Relaxed structures from a DFT study of these cases:
- H2O adsorbed on a full inhibitor layer of pyridine (bound by pyridine → C5H4N* + ½ H2; 4.5 per nm²) on bare TiN(100)
- the reaction C5H4N* + H2O → pyridine + OH* at a full inhibitor layer of pyridine (bound by pyridine → C5H4N* + ½ H2; 4.5 per nm²) on bare TiN(100)

They can include metastable forms and reference structures, such as a clean host or a free molecule. Learned potentials proposed many of the starting structures, and made any amorphous part.

A slab (C40H34N88OTi80), relaxed in r2SCAN+rVV10 with the first 80 atoms held:
243
Lattice="13.3585 0 0 0 13.3585 0 0 0 27.5" pbc="T T F"
N 0 0 6
N 6.679 0 6
Ti 4.676 0.668 6
Ti 11.355 0.668 6
N 2.672 1.336 6
N 9.351 1.336 6
Ti 0.668 2.004 6
Ti 7.347 2.004 6
N 5.343 2.672 6
N 12.023 2.672 6
Ti 3.34 3.34 6
Ti 10.019 3.34 6
N 1.336 4.008 6
N 8.015 4.008 6
Ti 6.011 4.676 6
Ti 12.691 4.676 6
N 4.008 5.343 6
N 10.687 5.343 6
Ti 2.004 6.011 6
Ti 8.683 6.011 6
N 0 6.679 6
N 6.679 6.679 6
Ti 4.676 7.347 6
Ti 11.355 7.347 6
N 2.672 8.015 6
N 9.351 8.015 6
Ti 0.668 8.683 6
Ti 7.347 8.683 6
N 5.343 9.351 6
N 12.023 9.351 6
Ti 3.34 10.019 6
Ti 10.019 10.019 6
N 1.336 10.687 6
N 8.015 10.687 6
Ti 6.011 11.355 6
Ti 12.691 11.355 6
N 4.008 12.023 6
N 10.687 12.023 6
Ti 2.004 12.691 6
Ti 8.683 12.691 6
Ti 0 0 8.112
Ti 6.679 0 8.112
N 4.676 0.668 8.112
N 11.355 0.668 8.112
Ti 2.672 1.336 8.112
Ti 9.351 1.336 8.112
N 0.668 2.004 8.112
N 7.347 2.004 8.112
Ti 5.343 2.672 8.112
Ti 12.023 2.672 8.112
N 3.34 3.34 8.112
N 10.019 3.34 8.112
Ti 1.336 4.008 8.112
Ti 8.015 4.008 8.112
N 6.011 4.676 8.112
N 12.691 4.676 8.112
Ti 4.008 5.343 8.112
Ti 10.687 5.343 8.112
N 2.004 6.011 8.112
N 8.683 6.011 8.112
Ti 0 6.679 8.112
Ti 6.679 6.679 8.112
N 4.676 7.347 8.112
N 11.355 7.347 8.112
Ti 2.672 8.015 8.112
Ti 9.351 8.015 8.112
N 0.668 8.683 8.112
N 7.347 8.683 8.112
Ti 5.343 9.351 8.112
Ti 12.023 9.351 8.112
N 3.34 10.019 8.112
N 10.019 10.019 8.112
Ti 1.336 10.687 8.112
Ti 8.015 10.687 8.112
N 6.011 11.355 8.112
N 12.691 11.355 8.112
Ti 4.008 12.023 8.112
Ti 10.687 12.023 8.112
N 2.004 12.691 8.112
N 8.683 12.691 8.112
Ti 4.673 0.655 10.236
Ti 11.37 0.675 10.22
N 9.348 1.337 10.247
Ti 0.667 1.995 10.25
Ti 7.327 2.005 10.228
N 12.028 2.682 10.242
Ti 10.023 3.352 10.229
N 8.018 4.016 10.243
Ti 6.015 4.668 10.236
Ti 12.714 4.672 10.227
N 4.002 5.328 10.245
N 10.689 5.357 10.249
Ti 1.991 5.999 10.239
Ti 8.66 6.036 10.227
N 0.002 6.682 10.243
N 6.674 6.676 10.24
Ti 4.678 7.324 10.241
Ti 11.366 7.372 10.247
N 2.676 8.007 10.244
Ti 0.672 8.678 10.228
Ti 7.363 8.686 10.237
Ti 3.319 10.024 10.231
Ti 10.013 10.036 10.242
N 1.331 10.687 10.238
Ti 12.687 11.349 10.236
Ti 6.028 11.374 10.242
N 4.007 12.017 10.244
N 10.684 12.032 10.243
Ti 1.993 12.696 10.244
Ti 8.673 12.668 10.234
N 6.682 0.003 10.251
N 13.355 -0.001 10.257
N 2.671 1.324 10.264
N 5.335 2.665 10.253
Ti 3.333 3.315 10.261
N 1.34 3.994 10.259
N 9.358 8.027 10.254
N 5.34 9.35 10.255
N 12.021 9.356 10.258
N 8.014 10.683 10.26
N 4.688 0.659 12.235
Ti 9.357 1.354 12.231
Ti 10.692 5.368 12.234
N 0.672 8.681 12.217
Ti 5.335 9.343 12.238
N 12.675 11.375 12.229
N 11.334 0.729 12.256
N 0.677 1.957 12.322
N 7.388 2.042 12.266
Ti 8.029 4.028 12.347
N 5.985 4.643 12.284
N 12.687 4.726 12.272
Ti 3.993 5.319 12.309
N 2.022 5.966 12.283
N 8.716 6.04 12.282
Ti 2.678 8.016 12.342
N 7.308 8.653 12.276
N 10.048 10.041 12.324
Ti 4.019 12.001 12.349
N 1.966 12.657 12.306
Ti 6.701 0.015 12.423
Ti 13.318 0.001 12.392
Ti 5.34 2.651 12.371
Ti 12.002 2.71 12.403
N 3.33 3.302 12.421
N 10.021 3.36 12.412
Ti 1.333 3.962 12.38
Ti 0.021 6.688 12.419
Ti 6.672 6.664 12.392
N 4.676 7.346 12.392
N 11.36 7.354 12.434
Ti 9.351 8.036 12.371
Ti 12.034 9.362 12.388
N 3.341 10.012 12.408
Ti 1.343 10.685 12.408
Ti 7.995 10.674 12.441
N 6.014 11.346 12.42
Ti 10.665 12.031 12.405
N 8.681 12.704 12.406
Ti 2.681 1.286 12.464
C 6.524 0.881 14.446
N 5.764 2.024 14.45
C 12.666 3.201 14.442
N 7.754 4.734 14.42
N 2.064 7.663 14.411
N 8.94 8.639 14.447
N 12.715 9.777 14.419
C 0.588 10.368 14.428
N 3.786 12.6 14.393
C 11.277 12.562 14.428
C 3.134 0.442 14.512
N 0.606 3.649 14.467
O 4.006 5.359 14.504
C 7.022 5.907 14.461
C 0.822 7.069 14.451
C 8.237 9.822 14.483
N 12.518 13.139 14.462
H 4.919 5.627 14.731
H 3.443 6.11 14.757
H 4.801 11.016 15.236
H 8.809 3.269 15.404
H 9.783 7.042 15.447
H 3.689 8.471 15.402
H 4.844 3.528 15.515
C 8.235 4.182 15.532
C 2.734 7.966 15.536
H 11.057 9.158 15.455
C 4.266 11.938 15.452
C 13.019 0.238 15.611
H 0.648 0.676 15.56
C 5.497 2.667 15.591
C 1.22 3.901 15.626
H 2.256 4.22 15.56
C 9.239 7.976 15.569
C 12.037 9.595 15.553
H 9.576 12.019 15.596
C 10.546 12.497 15.616
C 7.125 0.504 15.651
H 10.946 2.802 15.654
C 11.976 3.143 15.656
C 6.701 6.408 15.726
C 0.289 6.8 15.714
C 7.774 10.247 15.734
C 1.118 10.743 15.663
H 2.085 11.222 15.692
H 7.794 13.014 15.651
C 2.948 0.914 15.816
H 12.665 6.341 15.777
H 6.126 7.329 15.793
H 7.156 11.137 15.786
H 2.449 1.865 15.962
C 4.094 12.385 16.748
C 12.33 0.177 16.811
C 6.882 1.188 16.835
C 6.015 2.271 16.813
C 7.985 4.697 16.798
C 2.246 7.667 16.794
C 8.893 8.436 16.828
C 12.528 9.954 16.793
C 0.426 10.541 16.846
C 11.057 12.988 16.811
C 3.403 0.219 16.928
C 12.599 3.438 16.863
C 0.584 3.786 16.853
C 7.167 5.81 16.897
C 0.989 7.077 16.879
C 8.118 9.585 16.909
H 4.495 11.819 17.579
H 12.789 0.571 17.709
H 5.765 2.827 17.707
H 8.39 4.2 17.67
H 2.822 7.922 17.675
H 9.19 7.878 17.707
H 11.923 9.794 17.676
H 10.478 12.925 17.727
H 7.352 0.873 17.762
H 12.054 3.368 17.799
H 1.129 4.004 17.763
H 0.558 6.843 17.848
H 0.855 10.855 17.793
H 3.244 0.617 17.925
H 6.917 6.229 17.867
H 7.785 9.96 17.872

A slab (C40H34N88OTi80), relaxed in r2SCAN+rVV10 with the first 80 atoms held:
243
Lattice="13.3585 0 0 0 13.3585 0 0 0 27.5" pbc="T T F"
N 0 0 6
N 6.679 0 6
Ti 4.676 0.668 6
Ti 11.355 0.668 6
N 2.672 1.336 6
N 9.351 1.336 6
Ti 0.668 2.004 6
Ti 7.347 2.004 6
N 5.343 2.672 6
N 12.023 2.672 6
Ti 3.34 3.34 6
Ti 10.019 3.34 6
N 1.336 4.008 6
N 8.015 4.008 6
Ti 6.011 4.676 6
Ti 12.691 4.676 6
N 4.008 5.343 6
N 10.687 5.343 6
Ti 2.004 6.011 6
Ti 8.683 6.011 6
N 0 6.679 6
N 6.679 6.679 6
Ti 4.676 7.347 6
Ti 11.355 7.347 6
N 2.672 8.015 6
N 9.351 8.015 6
Ti 0.668 8.683 6
Ti 7.347 8.683 6
N 5.343 9.351 6
N 12.023 9.351 6
Ti 3.34 10.019 6
Ti 10.019 10.019 6
N 1.336 10.687 6
N 8.015 10.687 6
Ti 6.011 11.355 6
Ti 12.691 11.355 6
N 4.008 12.023 6
N 10.687 12.023 6
Ti 2.004 12.691 6
Ti 8.683 12.691 6
Ti 0 0 8.112
Ti 6.679 0 8.112
N 4.676 0.668 8.112
N 11.355 0.668 8.112
Ti 2.672 1.336 8.112
Ti 9.351 1.336 8.112
N 0.668 2.004 8.112
N 7.347 2.004 8.112
Ti 5.343 2.672 8.112
Ti 12.023 2.672 8.112
N 3.34 3.34 8.112
N 10.019 3.34 8.112
Ti 1.336 4.008 8.112
Ti 8.015 4.008 8.112
N 6.011 4.676 8.112
N 12.691 4.676 8.112
Ti 4.008 5.343 8.112
Ti 10.687 5.343 8.112
N 2.004 6.011 8.112
N 8.683 6.011 8.112
Ti 0 6.679 8.112
Ti 6.679 6.679 8.112
N 4.676 7.347 8.112
N 11.355 7.347 8.112
Ti 2.672 8.015 8.112
Ti 9.351 8.015 8.112
N 0.668 8.683 8.112
N 7.347 8.683 8.112
Ti 5.343 9.351 8.112
Ti 12.023 9.351 8.112
N 3.34 10.019 8.112
N 10.019 10.019 8.112
Ti 1.336 10.687 8.112
Ti 8.015 10.687 8.112
N 6.011 11.355 8.112
N 12.691 11.355 8.112
Ti 4.008 12.023 8.112
Ti 10.687 12.023 8.112
N 2.004 12.691 8.112
N 8.683 12.691 8.112
Ti 4.68 0.653 10.238
Ti 11.373 0.675 10.22
N 9.349 1.336 10.247
Ti 7.329 2.003 10.224
N 5.336 2.664 10.241
N 12.028 2.68 10.243
Ti 3.327 3.299 10.249
Ti 10.023 3.35 10.227
N 8.023 4.013 10.236
Ti 6.03 4.664 10.218
Ti 12.712 4.668 10.223
N 10.689 5.357 10.245
Ti 1.978 6.007 10.224
Ti 8.66 6.037 10.222
N 6.673 6.677 10.241
N 13.357 6.683 10.235
Ti 4.686 7.355 10.246
Ti 11.369 7.372 10.239
N 9.354 8.027 10.248
Ti 0.676 8.683 10.23
Ti 3.329 10.016 10.24
Ti 10.011 10.036 10.241
N 1.334 10.686 10.241
Ti 12.686 11.35 10.231
N 10.682 12.034 10.241
Ti 8.668 12.672 10.238
N 2.671 1.32 10.262
Ti 0.666 1.995 10.251
N 1.339 3.994 10.253
N 4.004 5.332 10.25
N 2.675 8.007 10.255
Ti 7.349 8.689 10.252
N 5.341 9.355 10.253
N 12.021 9.357 10.256
N 8.012 10.684 10.269
Ti 6.019 11.355 10.272
N 4.007 12.016 10.255
Ti 1.996 12.696 10.251
N -0.001 13.357 10.259
N 6.68 13.355 10.261
N 4.686 0.663 12.235
Ti 9.356 1.357 12.232
Ti 3.999 5.321 12.229
Ti 10.69 5.361 12.228
N 0.669 8.677 12.221
N 12.675 11.377 12.226
N 11.341 0.733 12.253
N 0.682 1.96 12.316
N 7.389 2.039 12.263
Ti 5.341 2.669 12.35
Ti 8.029 4.028 12.337
N 5.986 4.644 12.28
N 12.682 4.723 12.264
N 2.021 5.962 12.276
N 8.714 6.037 12.281
N 7.32 8.653 12.275
Ti 5.322 9.351 12.316
N 10.051 10.042 12.321
N 1.965 12.656 12.314
Ti 6.693 0.021 12.448
Ti 12.012 2.706 12.409
N 3.336 3.326 12.442
N 10.024 3.358 12.411
Ti 1.342 3.979 12.372
Ti 6.671 6.63 12.391
Ti 13.356 6.692 12.404
N 4.664 7.311 12.406
N 11.357 7.352 12.424
Ti 2.668 7.981 12.369
Ti 9.358 8.021 12.355
Ti 12.025 9.379 12.384
N 3.329 10.01 12.404
Ti 1.35 10.667 12.413
Ti 8.019 10.673 12.448
N 6.017 11.355 12.438
Ti 4.01 12.009 12.368
Ti 10.662 12.045 12.397
N 8.681 12.708 12.414
Ti 13.327 13.346 12.394
Ti 2.679 1.299 12.457
N 5.738 2.112 14.406
C 12.713 3.19 14.447
N 0.635 3.691 14.44
N 7.786 4.717 14.403
C 0.745 7.048 14.435
N 2.018 7.556 14.444
N 8.995 8.587 14.426
N 12.681 9.833 14.416
C 0.595 10.327 14.429
N 3.757 12.638 14.416
C 11.242 12.619 14.413
C 3.123 0.49 14.502
C 6.447 0.939 14.478
C 7.009 5.853 14.518
H 5.49 8.104 14.469
O 5.46 9.073 14.511
C 8.359 9.814 14.519
N 12.521 13.103 14.475
H 6.377 9.347 14.726
H 8.958 3.257 15.256
H 4.878 3.741 15.333
H 9.806 6.923 15.335
H 4.699 11.044 15.319
H 10.95 9.43 15.44
C 5.457 2.835 15.493
C 8.354 4.136 15.462
H 2.268 4.402 15.481
C 9.321 7.88 15.511
H 3.652 8.204 15.526
C 11.973 9.748 15.545
C 4.198 11.988 15.499
H 9.442 12.306 15.507
C 13.03 0.146 15.641
H 0.696 0.493 15.621
C 1.261 4.002 15.577
C 2.664 7.765 15.597
C 10.46 12.661 15.569
C 6.938 0.583 15.738
H 11.056 2.702 15.712
C 12.067 3.094 15.681
H 12.46 6.454 15.675
C 0.122 6.828 15.665
C 1.164 10.626 15.667
H 2.179 10.991 15.7
C 2.926 1 15.79
C 6.717 6.256 15.828
C 8.036 10.242 15.815
H 7.544 13.05 15.827
H 2.437 1.96 15.902
H 7.476 11.163 15.931
H 6.068 7.108 16.009
C 12.305 0.145 16.822
C 5.886 2.475 16.757
C 0.669 3.857 16.822
C 8.167 4.59 16.757
C 2.096 7.502 16.831
C 9.072 8.323 16.801
C 12.492 10.064 16.785
C 0.452 10.49 16.848
C 4.005 12.467 16.782
C 10.977 13.106 16.779
C 3.343 0.32 16.925
C 6.668 1.334 16.874
C 12.713 3.418 16.87
C 7.288 5.647 16.941
C 0.784 7.05 16.863
C 8.402 9.527 16.955
H 5.638 3.092 17.61
H 8.652 4.089 17.585
H 9.376 7.718 17.646
H 4.369 11.904 17.632
H 12.777 0.484 17.736
H 1.22 4.122 17.715
H 2.66 7.693 17.736
H 11.863 9.986 17.664
H 10.36 13.126 17.673
H 7.056 1.029 17.841
H 12.201 3.312 17.822
H 0.286 6.869 17.81
H 0.913 10.741 17.799
H 3.173 0.744 17.911
H 7.062 6.011 17.939
H 8.16 9.905 17.943

A slab (C40H32N88Ti80), relaxed in r2SCAN+rVV10 with the first 80 atoms held:
240
Lattice="13.3585 0 0 0 13.3585 0 0 0 27.5" pbc="T T F"
N 0 0 6
N 6.679 0 6
Ti 4.676 0.668 6
Ti 11.355 0.668 6
N 2.672 1.336 6
N 9.351 1.336 6
Ti 0.668 2.004 6
Ti 7.347 2.004 6
N 5.343 2.672 6
N 12.023 2.672 6
Ti 3.34 3.34 6
Ti 10.019 3.34 6
N 1.336 4.008 6
N 8.015 4.008 6
Ti 6.011 4.676 6
Ti 12.691 4.676 6
N 4.008 5.343 6
N 10.687 5.343 6
Ti 2.004 6.011 6
Ti 8.683 6.011 6
N 0 6.679 6
N 6.679 6.679 6
Ti 4.676 7.347 6
Ti 11.355 7.347 6
N 2.672 8.015 6
N 9.351 8.015 6
Ti 0.668 8.683 6
Ti 7.347 8.683 6
N 5.343 9.351 6
N 12.023 9.351 6
Ti 3.34 10.019 6
Ti 10.019 10.019 6
N 1.336 10.687 6
N 8.015 10.687 6
Ti 6.011 11.355 6
Ti 12.691 11.355 6
N 4.008 12.023 6
N 10.687 12.023 6
Ti 2.004 12.691 6
Ti 8.683 12.691 6
Ti 0 0 8.112
Ti 6.679 0 8.112
N 4.676 0.668 8.112
N 11.355 0.668 8.112
Ti 2.672 1.336 8.112
Ti 9.351 1.336 8.112
N 0.668 2.004 8.112
N 7.347 2.004 8.112
Ti 5.343 2.672 8.112
Ti 12.023 2.672 8.112
N 3.34 3.34 8.112
N 10.019 3.34 8.112
Ti 1.336 4.008 8.112
Ti 8.015 4.008 8.112
N 6.011 4.676 8.112
N 12.691 4.676 8.112
Ti 4.008 5.343 8.112
Ti 10.687 5.343 8.112
N 2.004 6.011 8.112
N 8.683 6.011 8.112
Ti 0 6.679 8.112
Ti 6.679 6.679 8.112
N 4.676 7.347 8.112
N 11.355 7.347 8.112
Ti 2.672 8.015 8.112
Ti 9.351 8.015 8.112
N 0.668 8.683 8.112
N 7.347 8.683 8.112
Ti 5.343 9.351 8.112
Ti 12.023 9.351 8.112
N 3.34 10.019 8.112
N 10.019 10.019 8.112
Ti 1.336 10.687 8.112
Ti 8.015 10.687 8.112
N 6.011 11.355 8.112
N 12.691 11.355 8.112
Ti 4.008 12.023 8.112
Ti 10.687 12.023 8.112
N 2.004 12.691 8.112
N 8.683 12.691 8.112
Ti 4.675 0.654 10.238
Ti 11.372 0.676 10.222
N 9.349 1.337 10.249
Ti 7.328 2.002 10.228
N 5.335 2.665 10.245
N 12.028 2.682 10.246
Ti 10.022 3.353 10.231
N 8.023 4.015 10.241
Ti 6.033 4.665 10.222
Ti 12.713 4.67 10.228
N 4.003 5.329 10.247
Ti 1.975 6.005 10.225
Ti 8.66 6.039 10.225
N 6.673 6.676 10.241
N 13.356 6.684 10.243
Ti 4.683 7.341 10.23
Ti 11.367 7.373 10.247
N 2.676 8.007 10.245
Ti 0.674 8.679 10.23
Ti 7.361 8.684 10.24
Ti 3.318 10.021 10.231
Ti 10.011 10.037 10.241
N 1.331 10.686 10.241
Ti 12.687 11.348 10.236
Ti 6.026 11.373 10.249
N 4.007 12.016 10.248
N 10.683 12.034 10.243
Ti 1.994 12.698 10.249
Ti 8.671 12.671 10.237
N 6.681 0.002 10.259
N 2.671 1.321 10.266
Ti 0.666 1.994 10.253
Ti 3.327 3.3 10.251
N 1.34 3.993 10.254
N 10.689 5.357 10.251
N 9.358 8.028 10.254
N 5.341 9.355 10.255
N 12.02 9.356 10.258
N 8.012 10.684 10.263
N 13.356 13.356 10.26
N 4.685 0.663 12.236
Ti 9.358 1.355 12.234
Ti 4 5.328 12.229
Ti 10.694 5.367 12.235
N 0.673 8.676 12.22
Ti 5.334 9.34 12.243
N 12.675 11.373 12.231
N 11.338 0.73 12.26
N 0.683 1.956 12.319
N 7.39 2.042 12.267
Ti 8.033 4.029 12.346
N 5.981 4.643 12.275
N 12.686 4.726 12.272
N 2.025 5.96 12.271
N 8.715 6.041 12.28
N 7.303 8.65 12.277
N 10.046 10.042 12.325
N 1.965 12.655 12.313
Ti 6.695 0.027 12.444
Ti 5.336 2.67 12.356
Ti 12.01 2.709 12.411
N 3.337 3.325 12.446
N 10.025 3.361 12.415
Ti 1.344 3.972 12.374
Ti 0.017 6.695 12.423
Ti 6.655 6.656 12.407
N 4.671 7.328 12.406
N 11.359 7.356 12.434
Ti 2.685 7.996 12.351
Ti 9.346 8.031 12.369
Ti 12.024 9.368 12.386
N 3.341 10.007 12.411
Ti 1.345 10.672 12.414
Ti 7.995 10.678 12.443
N 6.012 11.347 12.426
Ti 4.015 11.997 12.353
Ti 10.661 12.035 12.402
N 8.677 12.707 12.413
Ti 13.32 13.351 12.397
Ti 2.683 1.287 12.467
N 5.733 2.096 14.414
C 12.712 3.185 14.45
N 0.64 3.671 14.444
N 7.764 4.731 14.415
N 2.104 7.568 14.399
N 8.925 8.628 14.444
N 12.699 9.777 14.415
C 0.594 10.316 14.432
N 3.779 12.594 14.399
C 11.258 12.569 14.424
C 3.138 0.442 14.513
C 6.461 0.932 14.473
C 6.989 5.867 14.452
C 0.832 7.057 14.454
C 8.236 9.818 14.48
N 12.519 13.101 14.471
H 3.837 8.153 15.349
H 4.761 10.993 15.25
H 8.874 3.305 15.405
H 4.853 3.702 15.363
H 9.74 7.013 15.44
H 11.008 9.228 15.44
C 5.442 2.8 15.511
C 8.261 4.192 15.531
H 2.291 4.332 15.489
C 2.837 7.754 15.5
C 12.011 9.607 15.547
C 4.24 11.924 15.461
C 13.033 0.153 15.632
H 0.68 0.549 15.596
C 1.277 3.951 15.583
C 9.208 7.954 15.563
H 9.513 12.111 15.564
C 10.509 12.532 15.602
C 6.976 0.577 15.725
H 11.049 2.711 15.712
C 12.067 3.085 15.684
C 6.617 6.345 15.711
C 0.299 6.817 15.722
C 7.781 10.25 15.732
C 1.155 10.613 15.675
H 2.149 11.031 15.713
C 2.952 0.919 15.816
H 12.644 6.436 15.802
H 5.981 7.223 15.771
H 7.175 11.148 15.782
H 7.612 13.063 15.797
H 2.46 1.874 15.958
C 12.334 0.098 16.828
C 5.875 2.427 16.77
C 0.687 3.796 16.828
C 7.983 4.7 16.791
C 2.354 7.478 16.767
C 8.862 8.414 16.823
C 12.525 9.908 16.792
C 4.063 12.372 16.755
C 11.034 12.977 16.808
C 3.389 0.217 16.931
C 6.688 1.307 16.871
C 12.722 3.384 16.875
C 7.104 5.771 16.88
C 1.044 7.025 16.875
C 8.11 9.579 16.905
C 0.458 10.411 16.856
H 5.607 3.025 17.632
H 2.977 7.644 17.636
H 4.447 11.799 17.59
H 12.807 0.448 17.737
H 1.249 4.034 17.723
H 8.406 4.229 17.669
H 9.142 7.846 17.7
H 11.914 9.76 17.674
H 10.444 12.934 17.719
H 7.087 1 17.833
H 12.212 3.274 17.827
H 6.825 6.173 17.849
H 0.912 10.66 17.81
H 3.23 0.618 17.927
H 0.612 6.827 17.85
H 7.782 9.957 17.868

A slab (C35H29N87OTi80), relaxed in r2SCAN+rVV10 with the first 80 atoms held:
232
Lattice="13.3585 0 0 0 13.3585 0 0 0 27.5" pbc="T T F"
N 0 0 6
N 6.679 0 6
Ti 4.676 0.668 6
Ti 11.355 0.668 6
N 2.672 1.336 6
N 9.351 1.336 6
Ti 0.668 2.004 6
Ti 7.347 2.004 6
N 5.343 2.672 6
N 12.023 2.672 6
Ti 3.34 3.34 6
Ti 10.019 3.34 6
N 1.336 4.008 6
N 8.015 4.008 6
Ti 6.011 4.676 6
Ti 12.691 4.676 6
N 4.008 5.343 6
N 10.687 5.343 6
Ti 2.004 6.011 6
Ti 8.683 6.011 6
N 0 6.679 6
N 6.679 6.679 6
Ti 4.676 7.347 6
Ti 11.355 7.347 6
N 2.672 8.015 6
N 9.351 8.015 6
Ti 0.668 8.683 6
Ti 7.347 8.683 6
N 5.343 9.351 6
N 12.023 9.351 6
Ti 3.34 10.019 6
Ti 10.019 10.019 6
N 1.336 10.687 6
N 8.015 10.687 6
Ti 6.011 11.355 6
Ti 12.691 11.355 6
N 4.008 12.023 6
N 10.687 12.023 6
Ti 2.004 12.691 6
Ti 8.683 12.691 6
Ti 0 0 8.112
Ti 6.679 0 8.112
N 4.676 0.668 8.112
N 11.355 0.668 8.112
Ti 2.672 1.336 8.112
Ti 9.351 1.336 8.112
N 0.668 2.004 8.112
N 7.347 2.004 8.112
Ti 5.343 2.672 8.112
Ti 12.023 2.672 8.112
N 3.34 3.34 8.112
N 10.019 3.34 8.112
Ti 1.336 4.008 8.112
Ti 8.015 4.008 8.112
N 6.011 4.676 8.112
N 12.691 4.676 8.112
Ti 4.008 5.343 8.112
Ti 10.687 5.343 8.112
N 2.004 6.011 8.112
N 8.683 6.011 8.112
Ti 0 6.679 8.112
Ti 6.679 6.679 8.112
N 4.676 7.347 8.112
N 11.355 7.347 8.112
Ti 2.672 8.015 8.112
Ti 9.351 8.015 8.112
N 0.668 8.683 8.112
N 7.347 8.683 8.112
Ti 5.343 9.351 8.112
Ti 12.023 9.351 8.112
N 3.34 10.019 8.112
N 10.019 10.019 8.112
Ti 1.336 10.687 8.112
Ti 8.015 10.687 8.112
N 6.011 11.355 8.112
N 12.691 11.355 8.112
Ti 4.008 12.023 8.112
Ti 10.687 12.023 8.112
N 2.004 12.691 8.112
N 8.683 12.691 8.112
Ti 4.666 0.665 10.242
Ti 11.372 0.669 10.218
N 9.351 1.332 10.24
Ti 7.324 1.98 10.209
N 12.035 2.68 10.24
Ti 10.047 3.343 10.217
N 8.015 4.012 10.235
Ti 5.973 4.659 10.217
Ti 12.709 4.682 10.233
N 10.693 5.356 10.247
Ti 8.69 6.04 10.225
N 0.008 6.681 10.25
N 6.672 6.68 10.234
Ti 4.647 7.32 10.228
Ti 11.36 7.37 10.245
N 2.669 8.009 10.245
Ti 0.675 8.676 10.231
Ti 7.367 8.712 10.222
Ti 3.316 10.028 10.235
Ti 10.013 10.027 10.246
N 1.329 10.686 10.245
Ti 12.688 11.349 10.235
Ti 6.02 11.382 10.247
N 4.004 12.021 10.249
N 10.685 12.028 10.247
Ti 1.992 12.691 10.245
Ti 8.679 12.662 10.236
N 13.357 -0.001 10.256
N 2.671 1.329 10.266
Ti 0.669 1.996 10.252
N 5.336 2.663 10.25
Ti 3.339 3.331 10.254
N 1.337 3.995 10.264
N 4.003 5.328 10.269
Ti 2.015 5.99 10.252
N 9.355 8.027 10.25
N 5.336 9.352 10.25
N 12.021 9.354 10.254
N 8.013 10.689 10.26
N 6.68 13.357 10.253
N 4.693 0.666 12.242
Ti 9.356 1.346 12.224
N 7.397 2.039 12.232
Ti 8.034 4.018 12.207
Ti 10.683 5.367 12.239
Ti 6.669 6.666 12.215
N 0.668 8.68 12.216
N 7.299 8.657 12.248
Ti 5.339 9.359 12.229
N 12.676 11.37 12.231
N 11.334 0.727 12.256
N 0.679 1.96 12.321
N 6.028 4.664 12.34
N 12.683 4.728 12.272
N 2.029 5.964 12.279
Ti 2.686 8.01 12.348
N 10.043 10.036 12.34
N 1.963 12.663 12.318
Ti 6.684 0.006 12.423
Ti 13.331 0.006 12.388
Ti 5.35 2.668 12.362
Ti 12 2.706 12.4
N 3.337 3.306 12.406
N 10.013 3.353 12.395
Ti 1.335 3.969 12.385
N 8.672 6.014 12.39
Ti 0.009 6.695 12.428
N 11.358 7.349 12.431
N 4.682 7.351 12.371
Ti 9.34 8.021 12.363
Ti 12.016 9.355 12.379
N 3.336 10.013 12.414
Ti 1.319 10.677 12.43
Ti 8.012 10.676 12.44
N 6.01 11.349 12.421
Ti 3.995 12 12.359
Ti 10.677 12.032 12.416
N 8.683 12.701 12.407
Ti 2.689 1.294 12.461
Ti 4.008 5.325 12.572
C 6.568 0.928 14.438
N 5.896 2.122 14.416
C 12.651 3.195 14.436
O 4.032 5.29 14.439
N 2.074 7.667 14.394
N 8.813 8.561 14.429
N 12.656 9.719 14.408
N 3.772 12.627 14.409
C 11.328 12.553 14.44
C 3.2 0.508 14.502
N 0.588 3.65 14.46
C 0.839 7.073 14.452
C 8.183 9.782 14.477
C 0.525 10.321 14.452
N 12.565 13.142 14.451
H 3.73 6.068 14.92
H 4.712 11.016 15.291
H 5.311 3.862 15.355
H 9.386 6.813 15.367
H 3.743 8.419 15.354
H 10.994 9.001 15.383
H 0.73 0.67 15.517
C 5.882 2.944 15.474
H 2.232 4.258 15.536
C 8.88 7.765 15.506
C 2.783 7.928 15.501
C 11.962 9.463 15.52
C 4.265 11.989 15.478
C 13.104 0.224 15.591
C 7.271 0.61 15.605
H 10.924 2.795 15.643
C 11.959 3.125 15.647
C 1.207 3.904 15.615
H 7.844 13.05 15.634
C 0.335 6.778 15.72
C 7.62 10.161 15.704
C 1.035 10.647 15.71
H 9.673 11.957 15.655
C 10.639 12.45 15.65
C 3.158 1.085 15.777
H 12.711 6.322 15.8
H 1.999 11.135 15.778
H 7.099 11.11 15.767
H 2.739 2.077 15.887
C 6.571 2.651 16.64
C 7.292 1.465 16.699
C 8.341 8.118 16.73
C 4.223 12.529 16.749
C 12.451 0.132 16.809
C 0.575 3.758 16.843
C 2.328 7.603 16.765
C 7.695 9.347 16.827
C 12.435 9.779 16.778
C 11.186 12.924 16.836
C 3.657 0.433 16.895
C 12.593 3.401 16.854
C 1.068 7.025 16.872
C 0.322 10.385 16.871
H 6.551 3.351 17.467
H 7.874 1.216 17.582
H 8.418 7.442 17.572
H 2.934 7.822 17.635
H 4.636 11.983 17.588
H 12.932 0.512 17.701
H 11.831 9.564 17.651
H 12.052 3.312 17.791
H 1.12 3.967 17.755
H 0.662 6.774 17.846
H 7.248 9.659 17.766
H 0.733 10.66 17.838
H 10.64 12.833 17.771
H 3.62 0.909 17.87
